Relaxed structures: ZrSi on Si(111), with segregated H

The contact is strained to fit the semiconductor's face, in one or more orientations, and the learned potential PET-MAD chose the terminations. DFT then relaxed each cell, with the semiconductor's middle held.

A periodic cell with two interfaces (H2Si88Zr24), relaxed in r2SCAN:
114
Lattice="7.6929 0 0 -3.8464 6.6622 0 -1.9688 -2.016 41.4275" pbc="T T T"
Si 0 0 1.178
Si 3.846 0 1.178
Si -1.923 3.331 1.178
Si 1.923 3.331 1.178
Si 1.923 1.11 1.963
Si 5.77 1.11 1.963
Si 0 4.442 1.963
Si 3.846 4.442 1.963
Si 1.923 1.11 4.318
Si 5.77 1.11 4.318
Si 0 4.442 4.318
Si 3.846 4.442 4.318
Si 0 2.221 5.104
Si 3.846 2.221 5.104
Si -1.923 5.552 5.104
Si 1.923 5.552 5.104
Si 3.842 2.217 7.45
Si -0.005 2.213 7.452
Si -1.928 5.572 7.473
Si 1.914 5.571 7.473
Si -1.929 3.332 8.22
Si 1.916 3.331 8.221
Si -0.01 0.013 8.267
Si 3.837 0.02 8.269
Si -0.018 0.069 10.613
Si 3.828 0.065 10.621
Si -1.935 3.188 10.568
Si 1.91 3.186 10.568
Si -0.012 4.437 11.281
Si 3.831 4.436 11.277
Si 5.744 1.009 11.649
Si 1.909 1.01 11.651
Zr -1.883 3.436 13.342
Zr 1.866 3.436 13.348
H -0.019 0.153 13.451
Si -3.859 5.184 13.535
Si -0.006 5.373 13.472
Zr 1.887 0.165 14.537
Zr 5.791 0.173 14.528
Si 3.829 2.025 14.626
Si -0.017 2.069 14.694
Si -1.941 2.582 16.052
Si 1.916 2.585 16.05
Zr -0.012 4.469 16.061
Zr 3.837 4.453 16.085
Si 1.906 -0.713 17.276
Si 5.756 -0.712 17.278
Zr -0.017 1.169 17.346
Zr 3.826 1.168 17.338
Zr -1.937 3.476 18.709
Zr 1.91 3.476 18.705
Si -3.859 5.372 18.749
Si -0.015 5.372 18.742
Zr 1.913 0.14 20.019
Zr 5.758 0.141 20.019
Si -0.011 2.041 19.996
Si 3.832 2.04 19.991
Si -1.936 2.613 21.422
Si 1.914 2.615 21.429
Zr -3.861 4.514 21.401
Zr -0.012 4.513 21.4
Si 1.911 -0.719 22.672
Si 5.76 -0.718 22.678
Zr -0.011 1.178 22.71
Zr 3.836 1.178 22.715
Zr -1.931 3.484 24.075
Zr 1.92 3.485 24.083
Si -3.852 5.367 24.143
Si -0.01 5.367 24.141
Zr 1.91 0.201 25.337
Zr -1.935 0.185 25.362
Si -0.007 2.071 25.368
Si 3.83 2.068 25.372
Si -1.932 2.588 26.727
Si 1.914 2.631 26.796
Zr -3.838 4.489 26.885
Zr -0.046 4.481 26.892
Si 1.908 -0.527 27.889
Si 5.749 -0.719 27.951
H -1.928 4.512 27.984
Zr -0.068 1.221 28.078
Zr 3.877 1.219 28.074
Si -3.863 3.646 29.773
Si -0.006 3.644 29.776
Si -1.941 0.216 30.141
Si 1.91 0.218 30.147
Si -1.937 4.586 30.811
Si 1.91 4.589 30.804
Si -0.019 1.463 30.855
Si 3.833 1.47 30.856
Si -0.031 1.318 33.205
Si 3.817 1.318 33.204
Si -1.951 4.637 33.159
Si 1.895 4.631 33.156
Si -0.034 -0.922 33.954
Si 3.818 -0.922 33.954
Si -1.957 2.436 33.975
Si 1.89 2.433 33.977
Si -0.046 -0.906 36.324
Si 3.801 -0.906 36.324
Si -1.969 2.426 36.324
Si 1.878 2.426 36.324
Si -1.969 0.205 37.109
Si 1.878 0.205 37.109
Si -3.892 3.536 37.109
Si -0.046 3.536 37.109
Si -1.969 0.205 39.465
Si 1.878 0.205 39.465
Si -3.892 3.536 39.465
Si -0.046 3.536 39.465
Si -0.046 1.315 40.25
Si 3.801 1.315 40.25
Si -1.969 4.646 40.25
Si 1.878 4.646 40.25
